Relaxed point defects in BaCa7Cu8N8 (I-4m2)

Each is one defect in a periodic cell, named by the atoms that it adds and removes. Nearby atoms may have rearranged, and its site needn't be the most stable one. Unless it was free, the lattice is the bulk crystal's, which may come from another functional.

Ca in place of one N atom (Ba4Ca29Cu32N31, charge +3), loosely relaxed in r2SCAN:
96
Lattice="-7.371 -7.371 0 7.371 -7.371 0 0 0 13.8874" pbc="T T T"
Ba -0.1 -7.368 0.034
Cu 1.812 -12.928 1.638
N 1.814 -11.093 1.635
Cu 1.966 -9.242 1.65
Cu 1.968 -5.504 1.65
N 1.813 -3.654 1.636
Cu 1.812 -1.819 1.638
N -1.846 -11.033 1.658
N 2.04 -7.373 1.696
N -1.847 -3.709 1.658
Cu 5.448 -9.235 1.774
Cu 5.448 -5.507 1.774
Cu -1.967 -9.204 1.866
N 5.47 -7.371 1.877
Cu -1.967 -5.538 1.866
N -2.056 -7.371 2.183
Ca -4.211 -7.372 3.306
Ca -0.002 -11.068 3.383
Ca 3.635 -11.058 3.37
Ca 0.45 -7.37 3.362
Ca 3.719 -7.371 3.442
Ca -0.003 -3.674 3.383
Ca 3.636 -3.686 3.369
Ca 7.157 -7.37 3.581
Ca -1.908 -7.37 4.526
N -3.65 -9.04 5.003
N -3.651 -5.703 5.002
Cu 1.825 -12.877 5.1
Cu -1.882 -12.809 5.111
Cu 1.782 -9.264 5.114
N 3.63 -9.156 5.067
N -0.085 -9.117 5.096
N -0.086 -5.624 5.097
N 3.629 -5.586 5.068
Cu 1.781 -5.478 5.115
Cu -1.881 -1.933 5.111
Cu 1.826 -1.865 5.101
N -0.018 -12.872 5.202
Cu -1.859 -9.744 5.217
Cu -1.86 -4.996 5.217
N -0.017 -1.868 5.202
Ca 3.663 -7.37 6.895
Ca 7.314 -7.37 6.946
Ca -0.024 -11.09 7.033
Ba 3.574 -11.066 6.992
Ca -3.837 -7.37 6.973
Ca 0.057 -7.371 6.984
Ca -0.024 -3.651 7.033
Ba 3.572 -3.681 6.993
N -1.906 -7.371 8.507
N -5.581 -7.371 8.641
N 1.851 -7.371 8.627
N 5.469 -7.371 8.602
Cu -1.825 -9.203 8.7
Cu -1.824 -5.539 8.7
Cu 1.714 -12.906 8.798
N -1.817 -11.054 8.802
N 1.699 -11.056 8.846
Cu 1.726 -9.206 8.778
Cu 1.726 -5.536 8.778
Cu 5.534 -5.534 8.751
N -1.817 -3.688 8.802
N 1.699 -3.685 8.846
Cu -1.836 -1.838 8.751
Cu 1.714 -1.835 8.797
Ca -3.719 -7.37 10.349
Ca 3.645 -11.058 10.434
Ca -0.06 -11.045 10.429
Ca -0.032 -7.371 10.373
Ca 3.652 -7.371 10.37
Ca 7.316 -7.371 10.367
Ca -0.06 -3.698 10.429
Ca 3.646 -3.684 10.434
Cu 1.819 -12.88 12.039
N -0.031 -12.833 12.037
N -0.03 -9.253 12.045
Cu -1.874 -9.223 12.02
Cu 5.491 -9.246 12.038
Cu -1.875 -5.519 12.019
N -0.03 -5.49 12.044
Cu 5.492 -5.496 12.037
N -0.031 -1.91 12.037
Cu 1.819 -1.862 12.041
N -3.71 -9.181 12.115
Cu 1.821 -9.227 12.056
N 3.659 -9.214 12.121
N -3.71 -5.559 12.116
Cu 1.821 -5.515 12.056
N 3.659 -5.527 12.121
Ca -3.609 -7.371 13.744
Ca -3.677 -11.035 13.811
Ca -0.045 -11.045 13.795
Ca 3.725 -7.371 13.824
Ca -3.678 -3.708 13.811
Ca -0.045 -3.7 13.796
Ba 7.324 -7.371 13.85

Ca in place of one N atom (Ba4Ca29Cu32N31, charge +2, atomic moments summing to 0.6 μB), loosely relaxed in r2SCAN:
96
Lattice="-7.371 -7.371 0 7.371 -7.371 0 0 0 13.8874" pbc="T T T"
Ba -7.338 -7.37 0.03
Ba -0.079 -7.374 0.039
N -1.879 -11.036 1.649
N 1.78 -10.994 1.614
Cu 1.965 -9.198 1.645
Cu 1.965 -5.544 1.645
N -1.879 -3.705 1.648
N 1.78 -3.749 1.615
Cu 1.837 -12.82 1.675
N 2.077 -7.371 1.705
Cu 1.839 -1.923 1.674
Cu 5.445 -9.233 1.775
Cu 5.445 -5.509 1.775
Cu -1.986 -9.204 1.858
N 5.48 -7.371 1.885
Cu -1.985 -5.538 1.858
N -2.023 -7.371 2.184
Ca -4.226 -7.371 3.23
Ca -0.008 -11.061 3.366
Ca 3.616 -11.047 3.358
Ca 0.437 -7.371 3.359
Ca 3.731 -7.372 3.446
Ca -0.008 -3.68 3.366
Ca 3.616 -3.696 3.358
Ca 7.211 -7.371 3.549
Ca -1.948 -7.371 4.526
N -3.653 -9.053 5.011
N -3.654 -5.691 5.011
Cu 1.825 -12.888 5.094
Cu -1.874 -12.809 5.111
Cu 1.784 -9.253 5.118
N 3.633 -9.151 5.077
N -0.082 -9.117 5.107
N -0.083 -5.625 5.107
N 3.633 -5.593 5.076
Cu 1.783 -5.49 5.117
Cu -1.874 -1.934 5.111
Cu 1.825 -1.854 5.095
N -0.017 -12.883 5.22
Cu -1.856 -9.743 5.206
Cu -1.856 -4.999 5.207
N -0.017 -1.857 5.221
Ca 3.662 -7.372 6.895
Ca 7.311 -7.37 6.944
Ca -0.031 -11.088 7.029
Ba 3.585 -11.057 6.989
Ca -3.851 -7.372 6.959
Ca 0.053 -7.371 6.974
Ca -0.032 -3.654 7.029
Ba 3.591 -3.683 6.988
N -1.907 -7.371 8.494
N -5.592 -7.371 8.642
N 1.842 -7.371 8.625
N 5.472 -7.371 8.601
Cu -1.827 -9.203 8.696
Cu -1.827 -5.539 8.697
Cu -1.833 -12.905 8.753
Cu 1.702 -12.906 8.809
N -1.811 -11.054 8.804
Cu 1.721 -9.204 8.791
Cu 1.721 -5.538 8.791
N -1.812 -3.689 8.804
N 1.691 -3.686 8.85
Cu -1.834 -1.838 8.753
Cu 1.702 -1.835 8.808
N 1.691 -11.055 8.85
Ca 3.651 -11.055 10.44
Ca -0.063 -11.041 10.433
Ca -3.715 -7.371 10.356
Ca -0.039 -7.372 10.368
Ca 3.66 -7.371 10.377
Ca 7.312 -7.372 10.385
Ca -0.063 -3.702 10.434
Ca 3.651 -3.687 10.44
Cu -1.864 -12.875 12.042
Cu 1.827 -12.871 12.031
N -0.019 -12.829 12.034
Cu -1.869 -9.224 12.011
N -0.023 -9.248 12.036
Cu 1.83 -9.221 12.045
Cu -1.869 -5.519 12.011
N -0.023 -5.496 12.036
Cu 1.831 -5.521 12.045
Cu -1.864 -1.867 12.043
N -0.02 -1.913 12.035
Cu 1.827 -1.871 12.032
N -3.702 -9.186 12.107
N 3.671 -9.217 12.119
N -3.702 -5.555 12.107
N 3.671 -5.524 12.12
Ca -3.696 -11.042 13.813
Ca -0.057 -11.031 13.8
Ca -3.687 -7.371 13.784
Ca 3.74 -7.371 13.829
Ca -3.696 -3.7 13.813
Ca -0.056 -3.712 13.8

Ca in place of one Cu atom (Ba4Ca29Cu31N32, charge +1), loosely relaxed in r2SCAN:
96
Lattice="-7.371 -7.371 0 7.371 -7.371 0 0 0 13.8874" pbc="T T T"
Ba -7.304 -7.35 0.037
Ca 3.681 -7.341 0.018
N -1.842 -11.055 1.704
N 1.815 -10.953 1.695
N 1.811 -3.763 1.679
N -1.871 -3.672 1.686
Cu -1.896 -9.225 1.786
Cu 1.845 -9.156 1.763
Cu 5.503 -9.2 1.757
N -1.988 -7.362 1.849
Cu -1.922 -5.508 1.818
Cu 1.874 -5.549 1.828
Cu 5.502 -5.519 1.832
Cu 1.861 -1.972 1.814
N -5.427 -7.551 1.905
N 1.933 -7.353 1.886
N 5.446 -7.367 1.873
Ca -4.763 -5.53 2.25
Ca -0.018 -10.981 3.46
Ca 3.773 -10.687 3.466
Ca -3.619 -7.676 3.526
Ca -0.008 -7.38 3.498
Ca 3.682 -7.335 3.485
Ca -0.001 -3.692 3.462
Ca 3.664 -3.734 3.451
Ca -0.015 -0.087 3.513
N -3.77 -5.523 4.616
Cu -5.57 -5.586 5.048
Cu -1.919 -5.586 4.951
Cu 1.782 -5.591 5.114
N 3.648 -5.597 5.091
Cu 5.513 -5.571 5.101
N -0.018 -12.892 5.163
N -3.68 -9.21 5.23
Cu -1.829 -9.21 5.215
N 0.004 -9.205 5.242
Cu 1.836 -9.098 5.209
Cu 5.547 -9.119 5.229
N 3.695 -9.048 5.182
N -0.078 -5.526 5.186
Cu 1.837 -1.843 5.209
N 0.003 -1.86 5.251
Ca -3.7 -7.408 6.946
Ca -0.034 -7.344 6.943
Ca 3.672 -7.344 6.948
Ba -3.688 -3.768 6.884
Ca -0.001 -14.732 6.956
Ca -0.005 -11.053 6.991
Ba 3.68 -3.756 7.009
Ca -0.027 -3.7 6.987
N -5.511 -7.367 8.634
N -1.89 -7.368 8.637
N 1.827 -7.363 8.641
N 5.526 -7.365 8.649
Cu 1.807 -9.203 8.748
Cu -1.759 -12.904 8.793
Cu 1.808 -12.904 8.769
N -1.728 -11.054 8.825
N 1.782 -11.054 8.783
Cu -1.811 -9.208 8.774
Cu -1.827 -5.533 8.778
Cu 1.74 -5.531 8.798
N -1.796 -3.684 8.787
N 1.719 -3.68 8.836
Cu -1.822 -1.834 8.75
Cu 1.784 -1.835 8.777
Ca 0.002 -14.736 10.386
Ca 0.025 -11.051 10.415
Ca 3.68 -11.042 10.427
Ca -3.694 -7.373 10.411
Ca -0.016 -7.371 10.37
Ca 3.684 -7.359 10.4
Ca -0.038 -3.669 10.416
Ca 3.683 -3.694 10.445
N 0.008 -12.803 12.049
Cu -1.844 -9.261 12.031
N 0.001 -9.279 12.019
Cu 1.846 -9.228 12.037
Cu 1.841 -5.488 12.023
N -0.013 -5.44 12.025
N -0.001 -1.9 12.041
Cu 1.844 -1.89 12.037
Cu -1.843 -12.864 12.051
Cu 1.855 -12.845 12.08
N -3.684 -9.245 12.133
N 3.686 -9.169 12.125
Cu -1.865 -5.483 12.059
Cu -1.845 -1.85 12.056
N -3.694 -5.539 12.25
N 3.684 -5.532 12.154
Ca 3.69 -10.933 13.812
Ca -0.01 -3.687 13.838
Ca 0.007 -11.022 13.856
Ca -3.675 -7.512 13.856
Ba 0.001 -7.354 13.885
Ca 3.677 -3.722 13.874

Cu in place of one Ba atom (Ba3Ca28Cu33N32, charge -1), loosely relaxed in r2SCAN:
96
Lattice="-7.371 -7.371 0 7.371 -7.371 0 0 0 13.8874" pbc="T T T"
Ca 0.024 -11.106 0.023
Ba -0.038 -7.394 0.002
Ca 3.767 -7.389 0.038
N -5.663 -7.322 1.544
Cu 1.768 -1.803 1.643
Cu -1.804 -12.922 1.681
Cu 1.806 -12.851 1.741
N -1.817 -11.056 1.682
N 1.88 -11.009 1.714
N -1.813 -3.686 1.674
N 1.863 -3.648 1.684
Cu -1.825 -1.827 1.706
Cu -1.895 -9.217 1.814
Cu 1.898 -9.183 1.843
Cu -1.902 -5.522 1.81
Cu 1.875 -5.493 1.797
N -2.022 -7.37 1.891
N 5.396 -7.374 1.863
N 1.901 -7.334 1.881
Ca 7.317 -7.364 3.328
Ca -3.686 -11.053 3.392
Ca -3.843 -7.367 3.373
Ca -3.673 -3.674 3.405
Ca 0.002 -3.674 3.435
Ca -0.005 -11.05 3.468
Ca -0.029 -7.358 3.496
Ca 3.686 -7.364 3.462
N -3.711 -9.117 5.026
N -3.707 -5.631 5.044
Cu -5.561 -9.151 5.091
Cu 1.82 -9.17 5.107
Cu 5.521 -9.173 5.114
Cu -1.861 -9.147 5.07
N 3.67 -9.138 5.094
Cu -5.56 -5.592 5.084
Cu -1.857 -5.582 5.082
Cu 1.827 -5.558 5.111
N 3.676 -5.594 5.082
Cu 5.526 -5.568 5.119
N -0.015 -12.879 5.223
N -0.022 -9.215 5.228
N -0.015 -5.521 5.211
N -0.017 -1.855 5.191
Ba 3.65 -11.083 6.948
Ba -3.679 -11.032 6.947
Ca -3.682 -7.379 6.878
Ca -0.003 -7.374 6.933
Ca 3.684 -7.375 6.921
Ca -0.008 -0.011 6.93
Ca 0 -11.058 7.008
Ca 0.001 -3.692 6.967
N -5.5 -7.392 8.621
N -1.844 -7.403 8.621
N 1.853 -7.394 8.64
N 5.514 -7.397 8.655
Cu -1.763 -12.942 8.79
Cu 1.767 -12.939 8.797
Cu -1.76 -9.24 8.809
Cu 1.776 -9.235 8.804
Cu -1.783 -5.562 8.773
Cu 1.8 -5.552 8.77
N -1.75 -3.71 8.81
N 1.762 -3.703 8.817
Cu -1.783 -1.857 8.764
Cu 1.792 -1.85 8.761
N -1.731 -11.092 8.876
N 1.724 -11.085 8.858
Ca -3.677 -7.388 10.39
Ca 0.016 -7.396 10.383
Ca 3.7 -7.382 10.424
Ca 0.011 -3.67 10.43
Ca 0.006 -11.203 10.52
Ca -3.673 -3.688 10.472
Ca 3.69 -3.698 10.488
Ca 0.012 -0.056 10.549
N 0.002 -9.36 12.027
Cu -1.81 -5.488 12.031
N 0.038 -5.462 12.008
Cu -1.846 -9.254 12.055
Cu 1.85 -9.254 12.061
Cu -5.477 -5.576 12.132
Cu 1.879 -5.512 12.082
N -0.003 -1.938 12.051
Cu -5.547 -9.171 12.188
N -3.686 -9.221 12.161
N 3.688 -9.22 12.168
Cu 5.544 -9.196 12.166
Cu 5.569 -5.614 12.235
N -3.635 -5.524 12.153
N 3.724 -5.539 12.186
N 0.051 -13.032 12.335
Ca 0 -3.599 13.847
Ca -3.679 -11.053 13.877
Ca -3.735 -7.366 13.855
Cu -6.803 -6.805 13.885
Ca -3.668 -3.677 13.877

Cu in place of one Ca atom (Ba4Ca27Cu33N32, charge -1), loosely relaxed in r2SCAN:
96
Lattice="-7.371 -7.371 0 7.371 -7.371 0 0 0 13.8874" pbc="T T T"
Ca -3.598 -11.082 0.047
Ca -3.698 -7.371 0.032
Ba -0.018 -7.388 0.049
Ca 3.68 -7.365 0.027
N 1.729 -11.027 1.526
N -1.906 -3.676 1.71
N 1.756 -3.667 1.685
Cu 1.867 -12.857 1.775
Cu -5.517 -9.198 1.78
Cu 1.869 -9.201 1.812
Cu 5.458 -9.208 1.809
N -5.452 -7.34 1.848
Cu -1.946 -5.51 1.835
Cu 1.879 -5.501 1.824
Cu -1.97 -9.223 1.874
N -1.944 -7.36 1.881
N 5.433 -7.364 1.873
N 1.922 -7.347 1.876
Cu 5.394 -5.508 1.906
N -2.07 -11.052 1.981
Ca -0.073 -11.044 3.365
Ca 3.62 -11.04 3.391
Ca -3.718 -7.37 3.468
Ca -0.021 -7.363 3.507
Ca 3.666 -7.37 3.475
Ca 7.359 -7.371 3.476
Ca -0.041 -3.675 3.453
Ca 3.546 -3.67 3.509
Cu 1.814 -12.922 5.081
Cu -1.864 -9.157 5.116
Cu 1.811 -9.178 5.096
N 3.661 -9.151 5.077
Cu 5.51 -9.177 5.103
Cu -5.565 -9.144 5.146
N -3.718 -9.101 5.135
N -3.708 -5.585 5.062
Cu -1.86 -5.56 5.096
Cu 1.805 -5.591 5.135
N 3.653 -5.634 5.13
Cu 5.509 -5.576 5.099
N -0.022 -12.888 5.189
N -0.025 -9.217 5.218
N -0.028 -5.519 5.232
N -0.027 -1.844 5.21
Ca -3.68 -7.353 6.915
Ca -0.011 -7.378 6.948
Ca 3.669 -7.384 6.911
Ca 7.358 -7.358 6.911
Ba -3.689 -3.69 6.945
Ba -3.662 -11.068 6.974
Ca 0 -11.06 6.971
Ca -0.001 -3.687 6.979
N -5.495 -7.383 8.596
N 1.839 -7.378 8.642
N 5.503 -7.391 8.589
N -1.836 -7.388 8.663
Cu 1.823 -1.847 8.738
Cu -1.783 -12.925 8.791
Cu 1.805 -12.916 8.775
N -1.737 -11.069 8.842
N 1.758 -11.062 8.824
Cu -1.759 -9.224 8.8
Cu 1.801 -9.215 8.788
Cu -1.773 -5.553 8.788
Cu 1.798 -5.543 8.779
N -1.734 -3.702 8.809
N 1.765 -3.692 8.826
Cu -1.808 -1.853 8.753
Ca 0.022 -0.121 10.3
Ca -3.671 -7.397 10.423
Ca 0.022 -7.408 10.412
Ca 3.702 -7.376 10.406
Ca -3.665 -3.691 10.437
Ca 0.016 -3.691 10.434
Ca -3.678 -11.052 10.479
Ca 0.017 -11.073 10.473
N 0.001 -13.033 11.698
Cu -1.831 -12.882 11.939
Cu 1.83 -12.876 11.967
Cu 1.916 -9.253 12.044
Cu -1.849 -5.507 12.046
N 0.002 -5.472 12.023
Cu -5.474 -9.267 12.129
Cu -1.78 -9.317 12.134
N 3.753 -9.207 12.148
N -3.689 -5.548 12.142
Cu 1.855 -5.506 12.058
Cu -1.791 -1.881 12.064
N 0.056 -1.939 12.086
N 0.081 -9.434 12.21
N -3.623 -9.227 12.2
N 3.698 -5.537 12.167
Ca 3.665 -11.066 13.828
Cu 0.682 -10.519 13.801
Ba -0.026 -14.565 13.865
Ca -0.017 -3.68 13.862
